Relaxed structures from a DFT study of an N dangling bond (backed by three Ga) near the interface of Al2O3 on GaN(0001)

They can include metastable forms and reference structures, such as a clean host or a free molecule. Learned potentials proposed many of the starting structures, and made any amorphous part.

A periodic cell (Al52Ga75H3N75O79, charge -1), relaxed in r2SCAN:
284
Lattice="11.4785 0 0 -0.4415 11.47 0 -0.3313 -0.3754 23.6772" pbc="T T T"
N 7.863 5.502 0.044
N 0.792 10.096 0.039
N 8.742 2.46 0.118
N 2.524 4.006 0.094
N 10.955 4.785 0.147
N 6.539 0.175 0.242
N 0.334 1.688 0.203
N 4.751 6.269 0.18
N 6.96 8.56 0.158
N 3.904 9.37 0.198
N 1.681 7.059 0.265
N 10.044 7.837 0.298
N 9.155 10.892 0.29
Ga 5.158 1.488 0.674
Ga 2.156 2.204 0.709
Ga 7.355 3.744 0.677
Ga 2.54 10.624 0.745
Ga 10.481 3.016 0.78
Ga 4.306 4.477 0.756
Ga 1.245 5.322 0.784
Ga 9.582 6.011 0.809
Ga 6.548 6.755 0.776
Ga 3.4 7.553 0.787
Ga 0.398 8.301 0.798
Ga 5.659 9.824 0.834
Ga 10.972 11.329 0.802
Ga 8.301 0.734 0.855
Ga 8.69 9.081 0.889
N 5.185 1.446 2.669
N 2.112 2.2 2.682
N 10.498 2.971 2.733
N 7.395 3.731 2.68
N 4.308 4.491 2.722
N 6.534 6.789 2.739
N 2.539 10.625 2.715
N 10.951 11.38 2.747
N 8.287 0.695 2.784
N 1.223 5.247 2.767
N 9.611 6.017 2.763
N 3.453 7.57 2.77
N 0.34 8.344 2.78
N 8.719 9.095 2.815
N 5.649 9.861 2.772
Ga 3.43 0.935 3.342
Ga 5.638 3.219 3.334
Ga 6.506 0.188 3.368
Ga 0.353 1.699 3.361
Ga 8.726 2.487 3.373
Ga 2.543 3.98 3.361
Ga 10.947 4.751 3.388
Ga 7.842 5.502 3.362
Ga 4.759 6.281 3.354
Ga 1.672 7.047 3.352
Ga 10.064 7.809 3.387
Ga 6.954 8.57 3.406
Ga 3.867 9.353 3.368
Ga 0.791 10.108 3.399
Ga 9.18 10.885 3.398
N 6.517 0.182 5.322
N 3.424 0.936 5.308
N 0.346 1.693 5.324
N 8.739 2.469 5.334
N 5.644 3.223 5.3
N 2.542 3.979 5.329
N 7.847 5.514 5.319
N 4.761 6.287 5.319
N 1.662 7.042 5.333
N 10.058 7.806 5.347
N 3.866 9.359 5.33
N 10.938 4.746 5.351
N 6.965 8.587 5.354
N 0.783 10.108 5.352
N 9.183 10.881 5.351
Ga 5.185 1.447 5.949
Ga 4.315 4.499 5.926
Ga 3.426 7.565 5.939
Ga 11.391 -0.086 5.992
Ga 8.287 0.68 5.963
Ga 2.104 2.2 5.974
Ga 10.508 2.962 5.981
Ga 7.405 3.737 5.954
Ga 1.225 5.264 5.976
Ga 9.61 6.023 5.966
Ga 6.528 6.793 5.951
Ga 0.347 8.316 5.976
Ga 8.745 9.089 5.974
Ga 5.631 9.869 5.958
Ga 2.543 10.628 5.973
N 8.291 0.667 7.92
N 5.173 1.449 7.899
N 2.095 2.197 7.94
N 10.517 2.948 7.946
N 7.413 3.737 7.909
N 4.313 4.509 7.875
N 9.605 6.019 7.921
N 6.54 6.812 7.9
N 3.425 7.572 7.899
N 0.346 8.31 7.939
N 8.763 9.089 7.928
N 5.631 9.881 7.91
N 2.532 10.628 7.927
N -0.076 -0.098 7.952
N 1.215 5.258 7.959
Ga 8.736 2.449 8.543
Ga 5.632 3.232 8.506
Ga 2.569 3.977 8.539
Ga 4.766 6.3 8.486
Ga 6.976 8.615 8.515
Ga 3.862 9.36 8.536
Ga 6.509 0.201 8.556
Ga 3.421 0.929 8.583
Ga 0.347 1.666 8.629
Ga 10.905 4.747 8.577
Ga 7.842 5.527 8.559
Ga 1.676 7.054 8.569
Ga 10.066 7.786 8.582
Ga 0.789 10.079 8.608
Ga 9.192 10.877 8.577
N 5.629 3.253 10.435
N 4.779 6.32 10.412
N 6.986 8.666 10.449
N 6.484 0.25 10.506
N 3.398 0.924 10.541
N 8.738 2.45 10.484
N 2.599 3.974 10.504
N 7.813 5.532 10.524
N 10.069 7.751 10.54
N 3.852 9.374 10.479
N 9.215 10.885 10.526
N 0.344 1.633 10.628
N 10.874 4.742 10.556
N 1.696 7.028 10.559
N 0.8 10.017 10.576
Ga 7.39 3.718 11.05
Ga 1.223 5.215 11.002
Ga 10.475 2.927 11.143
Ga 4.374 4.558 11.069
Ga 6.509 6.869 11.069
Ga 3.487 7.587 11.084
Ga 8.772 9.107 11.09
Ga 5.629 9.923 11.063
Ga 8.278 0.666 11.178
Ga 5.143 1.521 11.172
Ga 2.121 2.212 11.2
Ga 2.537 10.61 11.204
Ga 9.535 6.019 11.276
Ga 0.338 8.235 11.252
Ga -0.512 11.267 11.295
H 8.309 0.606 12.712
O 1.104 5.029 12.835
O 6.581 7.387 12.834
O 4.784 1.94 12.948
O 7.314 3.37 12.874
O 4.768 4.781 12.915
O 3.879 7.514 12.887
O 9.072 8.96 12.919
O 5.329 10.003 12.879
O 1.838 2.454 13.039
O 10.396 3.003 13.082
O 9.035 6.13 13.136
O -0.251 10.701 13.089
O 2.554 10.834 13.089
O 0.225 7.851 13.162
Al 5.603 3.312 13.747
Al 8.139 7.671 13.663
Al 0.513 3.59 13.793
Al 5.293 8.39 13.808
Al 8.726 2.906 13.884
Al 4.026 6.073 13.915
Al 0.837 6.377 13.94
Al 4.16 10.903 13.946
Al 10.566 9.196 14.07
Al 1.129 11.137 14.299
Al 2.852 2.398 14.516
O 8.652 1.333 14.745
O -0.285 5.228 14.829
O 2.428 6.201 14.759
O 6.964 8.627 14.849
Al 9.343 5.739 14.921
O 5.538 0.476 15.014
O 4.125 3.595 14.997
O 4.249 9.427 14.977
O 5.082 6.864 15.057
O 9.652 7.631 15.098
O 3.052 0.742 15.211
O 0.415 0.788 15.156
O 6.654 2.98 15.225
O 8.975 4.02 15.181
O 0.709 9.629 15.23
O 9.438 10.247 15.209
Al 10.143 0.502 15.36
O 1.37 3.14 15.353
Al 7.026 1.178 15.593
O 7.523 5.945 15.643
Al 7.959 9.643 15.942
Al 6.5 7.323 16.124
Al 7.461 4.225 16.291
Al 4.503 0.848 16.506
Al 2.419 6.5 16.509
Al 0.627 1.968 16.627
Al -0.162 5.068 16.641
O 7.257 11.098 16.559
Al 4.344 3.967 16.728
Al 4.068 9.167 16.67
O 10.324 1.431 16.835
O 2.583 8.226 16.838
O 9.723 5.831 16.939
O 0.741 6.506 16.891
Al 0.973 9.111 16.893
Al 9.623 7.617 17.029
O 7.968 8.271 17.075
O 6.154 1.447 17.209
O 3.817 2.371 17.287
O 5.33 8.062 17.343
O 5.925 4.526 17.368
O 3.23 5.22 17.402
O 10.762 8.919 17.433
O -0.02 3.541 17.489
O 3.98 10.764 17.461
O 8.511 3.824 17.768
Al 9.578 2.468 18.02
Al 7.154 0.376 18.083
O 1.502 1.374 18.094
O 1.551 9.862 18.472
Al 9.065 5.369 18.692
O 8.501 1.202 18.757
Al 3.319 2.333 18.987
O 9.693 7.229 18.982
Al 5.072 7.687 19.062
Al 10.265 9.308 19.125
Al 1.527 -0.015 19.21
Al 5.896 4.65 19.206
O 2.133 3.681 19.319
O 8.672 10.129 19.346
O 5.907 10.81 19.256
O -0.636 11.024 19.315
Al 0.314 3.484 19.387
O 10.73 4.977 19.387
Al 2.931 5.325 19.381
O 4.652 6.019 19.398
O 3.748 8.825 19.399
Al 4.091 10.662 19.37
O 10.574 2.204 19.501
O 1.682 6.65 19.453
O 3.394 0.611 19.596
Al 9.862 0.512 19.685
O 4.819 3.276 19.669
O 7.544 5.215 19.702
Al 1.943 8.455 19.651
Al -0.195 6.67 19.822
O 6.495 8.107 19.937
Al 7.108 9.699 19.876
O 0.109 8.498 20.074
O 1.57 -0.258 21.139
O 6.733 2.103 21.347
O 0.537 3.651 21.304
O 3.074 5.113 21.279
O 3.983 10.634 21.327
O 9.318 0.634 21.415
O 2.049 8.707 21.442
O 3.396 2.297 21.543
O 5.807 4.789 21.526
O 10.717 6.299 21.523
Al 5.238 2.955 21.565
O 8.971 3.862 21.584
O 7.237 9.768 21.643
Al 3.159 0.466 21.686
Al 7.607 5.141 21.659
O 8.007 6.933 21.73
O 4.821 7.65 21.74
O 10.021 9.265 21.734
Al 0.483 9.594 21.781
Al 8.348 2.143 21.908
Al 2.23 3.664 21.894
Al 6.622 8.077 21.9
Al 10.615 4.53 21.959
Al 4.465 5.904 22.005
Al 3.658 9.013 22.029
Al 9.624 7.526 22.154
Al 8.765 10.481 22.151
H 6.242 -0.232 22.898
H -0.016 1.291 22.859
N 3.091 0.517 23.657
N 5.26 2.871 23.653

A periodic cell (Al52Ga75H3N75O79, net moment 1 μB), relaxed in r2SCAN:
284
Lattice="11.4785 0 0 -0.4415 11.47 0 -0.3313 -0.3754 23.6772" pbc="T T T"
N 7.862 5.5 0.039
N 0.791 10.094 0.034
N 8.737 2.459 0.109
N 2.525 4.005 0.077
N 10.949 4.785 0.123
N 6.538 0.177 0.23
N 0.334 1.691 0.189
N 4.751 6.266 0.165
N 6.96 8.557 0.15
N 3.907 9.371 0.186
N 10.037 7.836 0.292
N 9.152 10.892 0.283
N 1.679 7.063 0.439
Ga 5.157 1.487 0.671
Ga 2.158 2.193 0.7
Ga 7.352 3.741 0.673
Ga 2.543 10.628 0.742
Ga 8.298 0.736 0.85
Ga 10.47 3.009 0.768
Ga 4.31 4.471 0.75
Ga 1.216 5.224 0.8
Ga 9.575 6.006 0.804
Ga 6.557 6.752 0.77
Ga 3.499 7.582 0.81
Ga 0.323 8.375 0.831
Ga 5.67 9.834 0.826
Ga 10.963 11.343 0.796
Ga 8.678 9.088 0.885
N 5.183 1.445 2.663
N 2.11 2.203 2.671
N 10.499 2.974 2.72
N 7.394 3.731 2.674
N 4.305 4.492 2.713
N 6.53 6.79 2.731
N 2.538 10.625 2.707
N 10.951 11.379 2.738
N 8.286 0.695 2.777
N 1.223 5.257 2.753
N 9.61 6.018 2.754
N 3.442 7.567 2.76
N 0.344 8.34 2.777
N 8.719 9.094 2.808
N 5.647 9.859 2.762
Ga 3.431 0.939 3.342
Ga 5.639 3.217 3.332
Ga 6.506 0.189 3.368
Ga 0.351 1.701 3.359
Ga 8.724 2.487 3.371
Ga 2.55 3.974 3.363
Ga 10.935 4.749 3.39
Ga 7.838 5.5 3.361
Ga 4.764 6.272 3.359
Ga 1.67 7.047 3.385
Ga 10.051 7.805 3.393
Ga 6.953 8.571 3.406
Ga 3.868 9.364 3.372
Ga 0.794 10.12 3.404
Ga 9.177 10.887 3.398
N 6.516 0.182 5.317
N 3.422 0.936 5.302
N 0.345 1.693 5.317
N 8.738 2.47 5.327
N 5.642 3.224 5.293
N 2.539 3.982 5.321
N 10.94 4.748 5.343
N 7.846 5.516 5.313
N 4.758 6.29 5.311
N 1.662 7.042 5.337
N 10.059 7.807 5.342
N 6.964 8.588 5.348
N 3.864 9.357 5.323
N 0.782 10.107 5.347
N 9.183 10.882 5.346
Ga 5.184 1.448 5.949
Ga 4.314 4.499 5.927
Ga 3.429 7.567 5.95
Ga 11.388 -0.083 5.994
Ga 8.286 0.681 5.963
Ga 2.102 2.2 5.975
Ga 10.507 2.962 5.981
Ga 7.405 3.737 5.954
Ga 1.223 5.261 5.987
Ga 9.608 6.023 5.968
Ga 6.529 6.795 5.952
Ga 0.343 8.32 5.986
Ga 8.743 9.092 5.976
Ga 5.633 9.87 5.96
Ga 2.543 10.63 5.975
N -0.076 -0.096 7.949
N 8.291 0.668 7.915
N 5.173 1.45 7.895
N 2.095 2.199 7.935
N 10.517 2.95 7.942
N 7.412 3.738 7.903
N 4.312 4.511 7.87
N 9.606 6.02 7.918
N 6.54 6.813 7.895
N 3.424 7.573 7.899
N 0.346 8.311 7.94
N 8.764 9.09 7.925
N 5.63 9.881 7.906
N 2.531 10.628 7.923
N 1.215 5.259 7.958
Ga 8.736 2.451 8.543
Ga 5.633 3.233 8.506
Ga 2.57 3.978 8.542
Ga 4.766 6.3 8.488
Ga 6.976 8.616 8.516
Ga 3.862 9.363 8.539
Ga 6.509 0.203 8.556
Ga 3.421 0.931 8.584
Ga 0.347 1.668 8.63
Ga 10.903 4.747 8.579
Ga 7.841 5.527 8.559
Ga 1.675 7.055 8.575
Ga 10.064 7.787 8.586
Ga 0.788 10.082 8.613
Ga 9.192 10.879 8.579
N 5.63 3.254 10.432
N 4.78 6.322 10.411
N 6.987 8.667 10.447
N 6.485 0.251 10.503
N 3.398 0.925 10.538
N 8.739 2.452 10.481
N 2.6 3.975 10.503
N 7.813 5.534 10.521
N 10.069 7.753 10.54
N 3.852 9.376 10.479
N 9.216 10.887 10.526
N 0.344 1.635 10.626
N 10.875 4.744 10.554
N 1.697 7.03 10.559
N 0.8 10.019 10.577
Ga 1.224 5.216 11.003
Ga 10.474 2.928 11.143
Ga 7.391 3.72 11.05
Ga 4.376 4.559 11.068
Ga 6.509 6.87 11.07
Ga 3.488 7.588 11.086
Ga 8.772 9.11 11.092
Ga 5.631 9.924 11.06
Ga 8.278 0.669 11.179
Ga 5.144 1.522 11.171
Ga 2.122 2.213 11.201
Ga 2.537 10.612 11.206
Ga 9.534 6.02 11.274
Ga 0.338 8.238 11.252
Ga -0.512 11.271 11.298
H 8.308 0.611 12.713
O 1.104 5.032 12.835
O 6.583 7.389 12.834
O 4.785 1.942 12.947
O 7.317 3.371 12.874
O 4.773 4.783 12.912
O 3.882 7.513 12.887
O 9.075 8.965 12.921
O 5.335 10.003 12.876
O 1.836 2.456 13.039
O 10.396 3.006 13.081
O 9.034 6.134 13.134
O -0.248 10.71 13.094
O 2.556 10.837 13.089
O 0.226 7.856 13.161
Al 5.605 3.314 13.743
Al 8.142 7.675 13.662
Al 0.513 3.592 13.79
Al 5.296 8.39 13.805
Al 8.729 2.907 13.885
Al 4.03 6.071 13.915
Al 0.841 6.382 13.937
Al 4.166 10.903 13.938
Al 10.57 9.203 14.07
Al 1.134 11.14 14.305
Al 2.851 2.402 14.516
O 8.656 1.335 14.75
O -0.286 5.237 14.827
O 2.43 6.201 14.758
Al 9.343 5.739 14.913
O 6.967 8.626 14.852
O 5.539 0.475 15.01
O 4.122 3.603 14.992
O 4.252 9.427 14.971
O 5.083 6.862 15.061
O 9.65 7.628 15.101
O 3.051 0.747 15.213
O 0.422 0.787 15.173
O 6.652 2.982 15.225
O 8.977 4.021 15.183
O 0.713 9.626 15.232
O 9.444 10.25 15.216
Al 10.148 0.506 15.367
O 1.366 3.148 15.354
Al 7.027 1.179 15.59
O 7.53 5.947 15.651
Al 7.961 9.645 15.942
Al 6.502 7.323 16.124
Al 7.462 4.227 16.288
Al 4.502 0.847 16.498
Al 2.425 6.5 16.505
Al 0.63 1.982 16.632
Al -0.154 5.077 16.633
O 7.255 11.098 16.559
Al 4.342 3.969 16.722
Al 4.074 9.167 16.661
O 10.328 1.452 16.837
O 2.593 8.224 16.845
O 0.746 6.517 16.89
Al 0.977 9.097 16.889
O 9.732 5.831 16.961
Al 9.622 7.616 17.02
O 7.971 8.276 17.082
O 6.149 1.448 17.206
O 3.813 2.373 17.277
O 5.331 8.063 17.348
O 5.921 4.53 17.365
O 3.226 5.219 17.411
O 10.766 8.91 17.436
O 0 3.565 17.505
O 3.979 10.762 17.46
O 8.504 3.826 17.773
Al 9.556 2.462 18.026
Al 7.144 0.373 18.079
O 1.51 1.396 18.115
O 1.555 9.858 18.474
Al 9.061 5.368 18.697
O 8.492 1.192 18.759
Al 3.295 2.324 18.965
O 9.698 7.23 19.006
Al 5.071 7.683 19.062
Al 10.266 9.306 19.119
Al 1.529 -0.019 19.205
Al 5.89 4.643 19.194
O 2.132 3.681 19.347
O 5.904 10.802 19.253
O -0.634 11.025 19.308
Al 0.308 3.476 19.384
O 10.707 4.967 19.449
Al 2.926 5.325 19.374
O 4.647 6.017 19.417
O 3.747 8.819 19.424
O 8.678 10.127 19.358
Al 4.09 10.659 19.361
O 10.562 2.203 19.499
O 1.673 6.648 19.456
O 3.392 0.608 19.6
Al 9.86 0.506 19.68
O 4.806 3.275 19.667
O 7.533 5.213 19.703
Al 1.943 8.451 19.653
Al -0.194 6.672 19.827
O 6.496 8.099 19.938
Al 7.109 9.693 19.868
O 0.112 8.509 20.083
O 1.575 -0.275 21.138
O 6.728 2.09 21.343
O 0.533 3.625 21.311
O 3.049 5.132 21.296
O 3.98 10.629 21.326
O 9.32 0.634 21.413
Al 5.234 2.945 21.55
O 5.803 4.776 21.531
O 2.041 8.665 21.468
O 3.401 2.29 21.552
O 8.96 3.86 21.58
Al 7.6 5.134 21.647
O 10.774 6.319 21.562
O 7.236 9.763 21.638
Al 3.161 0.461 21.674
O 8.016 6.924 21.727
O 4.827 7.646 21.744
O 10.021 9.265 21.742
Al 0.476 9.589 21.763
Al 8.344 2.137 21.897
Al 2.231 3.649 21.864
Al 10.607 4.524 21.917
Al 6.627 8.072 21.888
Al 4.473 5.9 21.98
Al 3.663 9.009 22.008
Al 9.625 7.528 22.142
Al 8.761 10.481 22.142
H -0.018 1.295 22.845
H 6.242 -0.228 22.886
N 5.257 2.869 23.649
N 3.09 0.512 23.651

A periodic cell (Al52Ga75H3N75O79, charge +1), relaxed in r2SCAN:
284
Lattice="11.4785 0 0 -0.4415 11.47 0 -0.3313 -0.3754 23.6772" pbc="T T T"
N 7.861 5.498 0.046
N 0.793 10.09 0.041
N 8.739 2.459 0.111
N 2.525 4.005 0.081
N 10.95 4.785 0.128
N 6.539 0.174 0.232
N 0.335 1.688 0.191
N 4.751 6.265 0.171
N 6.962 8.556 0.155
N 3.906 9.369 0.19
N 10.041 7.835 0.301
N 9.153 10.891 0.285
N 1.681 7.061 0.441
Ga 5.158 1.485 0.666
Ga 2.157 2.195 0.694
Ga 7.354 3.739 0.669
Ga 4.31 4.47 0.743
Ga 2.543 10.626 0.737
Ga 8.299 0.734 0.845
Ga 10.474 3.009 0.764
Ga 1.226 5.253 0.784
Ga 9.577 6.006 0.801
Ga 6.556 6.752 0.768
Ga 3.471 7.573 0.79
Ga 0.347 8.351 0.821
Ga 5.669 9.83 0.822
Ga 10.965 11.337 0.792
Ga 8.682 9.088 0.883
N 5.184 1.442 2.664
N 2.111 2.2 2.672
N 10.499 2.972 2.721
N 7.395 3.729 2.676
N 4.306 4.488 2.714
N 6.531 6.788 2.733
N 2.538 10.624 2.709
N 10.951 11.38 2.74
N 8.286 0.694 2.776
N 1.223 5.252 2.762
N 9.61 6.016 2.757
N 3.444 7.565 2.768
N 0.342 8.339 2.791
N 8.717 9.094 2.81
N 5.647 9.858 2.762
Ga 3.432 0.936 3.338
Ga 5.642 3.212 3.327
Ga 4.768 6.266 3.35
Ga 6.508 0.187 3.364
Ga 0.352 1.7 3.356
Ga 8.726 2.484 3.367
Ga 2.553 3.967 3.355
Ga 10.934 4.745 3.386
Ga 7.84 5.497 3.357
Ga 1.669 7.044 3.375
Ga 10.048 7.804 3.39
Ga 6.953 8.57 3.402
Ga 3.87 9.364 3.365
Ga 0.793 10.121 3.4
Ga 9.178 10.886 3.395
N 6.515 0.183 5.315
N 3.42 0.937 5.301
N 0.344 1.693 5.316
N 8.737 2.47 5.325
N 5.64 3.224 5.291
N 2.537 3.982 5.318
N 10.938 4.749 5.343
N 7.845 5.516 5.312
N 4.755 6.29 5.308
N 1.66 7.042 5.336
N 10.058 7.808 5.344
N 6.963 8.589 5.347
N 3.863 9.357 5.322
N 0.78 10.107 5.348
N 9.181 10.883 5.345
Ga 5.181 1.448 5.947
Ga 4.311 4.499 5.923
Ga 6.528 6.797 5.949
Ga 3.426 7.568 5.948
Ga 11.385 -0.081 5.994
Ga 8.284 0.683 5.962
Ga 2.098 2.199 5.974
Ga 10.504 2.962 5.981
Ga 7.403 3.738 5.952
Ga 1.22 5.261 5.986
Ga 9.606 6.024 5.968
Ga 0.341 8.321 5.986
Ga 8.741 9.095 5.975
Ga 5.632 9.872 5.957
Ga 2.541 10.631 5.974
N -0.076 -0.096 7.948
N 8.291 0.668 7.913
N 5.172 1.45 7.892
N 2.094 2.199 7.933
N 10.517 2.95 7.94
N 7.413 3.738 7.9
N 4.31 4.511 7.866
N 9.605 6.019 7.916
N 6.538 6.812 7.891
N 3.423 7.572 7.896
N 0.345 8.311 7.939
N 8.763 9.09 7.923
N 5.628 9.881 7.902
N 2.53 10.627 7.921
N 1.214 5.258 7.956
Ga 8.737 2.45 8.545
Ga 5.634 3.232 8.505
Ga 2.569 3.976 8.546
Ga 4.767 6.298 8.491
Ga 6.976 8.614 8.518
Ga 3.861 9.361 8.542
Ga 6.51 0.201 8.556
Ga 3.421 0.93 8.586
Ga 0.348 1.667 8.636
Ga 10.903 4.746 8.584
Ga 7.841 5.526 8.561
Ga 1.675 7.054 8.579
Ga 10.065 7.786 8.591
Ga 0.788 10.081 8.617
Ga 9.193 10.878 8.582
N 5.63 3.256 10.426
N 4.779 6.321 10.408
N 6.986 8.668 10.445
N 6.485 0.251 10.498
N 3.397 0.926 10.536
N 8.739 2.451 10.479
N 2.599 3.976 10.502
N 7.813 5.535 10.518
N 10.068 7.753 10.539
N 3.851 9.376 10.476
N 9.216 10.887 10.525
N 0.345 1.636 10.626
N 10.874 4.744 10.553
N 1.696 7.03 10.557
N 0.8 10.018 10.576
Ga 1.222 5.218 11.009
Ga 7.39 3.721 11.053
Ga 4.374 4.558 11.074
Ga 6.508 6.87 11.077
Ga 3.486 7.589 11.092
Ga 8.771 9.111 11.099
Ga 5.629 9.925 11.066
Ga 8.276 0.67 11.18
Ga 5.144 1.523 11.17
Ga 2.122 2.214 11.211
Ga 10.473 2.929 11.151
Ga 2.535 10.612 11.213
Ga 9.534 6.021 11.284
Ga 0.337 8.238 11.262
Ga -0.512 11.272 11.307
H 8.306 0.597 12.713
O 1.103 5.036 12.836
O 6.588 7.394 12.833
O 4.791 1.943 12.938
O 7.318 3.369 12.87
O 4.778 4.785 12.909
O 3.885 7.513 12.886
O 9.077 8.964 12.921
O 5.331 10.005 12.876
O 1.835 2.461 13.042
O 10.394 3.009 13.079
O 9.035 6.132 13.133
O -0.247 10.711 13.094
O 2.555 10.836 13.087
O 0.228 7.855 13.159
Al 5.605 3.312 13.747
Al 8.145 7.676 13.671
Al 0.508 3.6 13.798
Al 5.298 8.393 13.812
Al 8.725 2.909 13.891
Al 4.034 6.071 13.917
Al 0.843 6.384 13.945
Al 4.162 10.907 13.944
Al 10.571 9.203 14.08
Al 1.134 11.139 14.311
Al 2.843 2.403 14.526
O 8.657 1.331 14.741
O -0.283 5.231 14.827
O 2.435 6.2 14.757
Al 9.346 5.739 14.918
O 6.968 8.629 14.852
O 5.541 0.48 15.007
O 4.123 3.601 14.987
O 4.253 9.43 14.973
O 5.087 6.865 15.058
O 9.651 7.629 15.098
O 3.054 0.741 15.205
O 0.423 0.785 15.18
O 6.66 2.983 15.22
O 8.98 4.022 15.186
O 0.711 9.621 15.229
O 9.443 10.25 15.216
Al 10.148 0.507 15.37
O 1.364 3.147 15.358
Al 7.03 1.178 15.591
O 7.533 5.95 15.646
Al 7.961 9.648 15.945
Al 6.505 7.325 16.128
Al 7.463 4.229 16.287
Al 4.507 0.848 16.498
Al 2.429 6.504 16.505
Al 0.626 1.985 16.638
Al -0.15 5.08 16.636
O 7.258 11.103 16.561
Al 4.34 3.971 16.719
Al 4.075 9.17 16.664
O 10.324 1.459 16.837
O 2.597 8.226 16.845
O 0.745 6.529 16.873
Al 0.976 9.09 16.889
O 9.735 5.832 16.958
Al 9.622 7.617 17.025
O 7.971 8.276 17.082
O 6.151 1.452 17.205
O 3.811 2.374 17.27
O 5.332 8.064 17.349
O 5.919 4.533 17.358
O 3.224 5.218 17.41
O 10.764 8.912 17.435
O 0.004 3.569 17.509
O 3.981 10.765 17.462
O 8.502 3.829 17.774
Al 9.552 2.465 18.03
Al 7.143 0.377 18.081
O 1.515 1.4 18.119
O 1.554 9.857 18.473
Al 9.061 5.369 18.698
O 8.491 1.194 18.765
Al 3.283 2.321 18.954
O 9.697 7.227 19.004
Al 5.072 7.684 19.062
Al 10.269 9.311 19.117
Al 1.529 -0.02 19.207
Al 5.888 4.643 19.185
O 5.905 10.804 19.255
O -0.633 11.029 19.306
Al 0.307 3.478 19.387
O 2.132 3.682 19.352
Al 2.925 5.326 19.375
O 4.647 6.017 19.418
O 3.749 8.82 19.427
O 8.68 10.128 19.368
Al 4.091 10.661 19.362
O 10.561 2.205 19.501
O 10.706 4.966 19.453
O 1.67 6.649 19.452
O 3.392 0.609 19.605
Al 9.861 0.508 19.683
O 4.805 3.275 19.662
O 7.53 5.213 19.704
Al 1.942 8.451 19.652
Al -0.196 6.673 19.83
O 6.496 8.1 19.941
Al 7.109 9.695 19.871
O 0.109 8.51 20.085
O 1.573 -0.274 21.142
O 0.532 3.623 21.316
O 3.051 5.131 21.296
O 3.983 10.631 21.331
O 9.323 0.635 21.418
O 6.725 2.088 21.351
Al 5.231 2.946 21.535
O 5.803 4.774 21.54
O 2.042 8.669 21.466
O 3.405 2.291 21.56
O 8.959 3.861 21.585
Al 7.599 5.134 21.638
O 10.767 6.318 21.562
O 7.235 9.763 21.643
Al 3.162 0.462 21.668
O 8.015 6.922 21.735
O 4.828 7.645 21.751
O 10.024 9.264 21.753
Al 0.476 9.586 21.762
Al 8.345 2.137 21.894
Al 2.231 3.65 21.861
Al 10.608 4.527 21.915
Al 6.628 8.072 21.885
Al 4.472 5.9 21.979
Al 3.663 9.008 22.005
Al 9.626 7.528 22.146
Al 8.762 10.48 22.139
H -0.017 1.293 22.846
H 6.241 -0.231 22.887
N 3.091 0.512 23.654
N 5.26 2.866 23.656
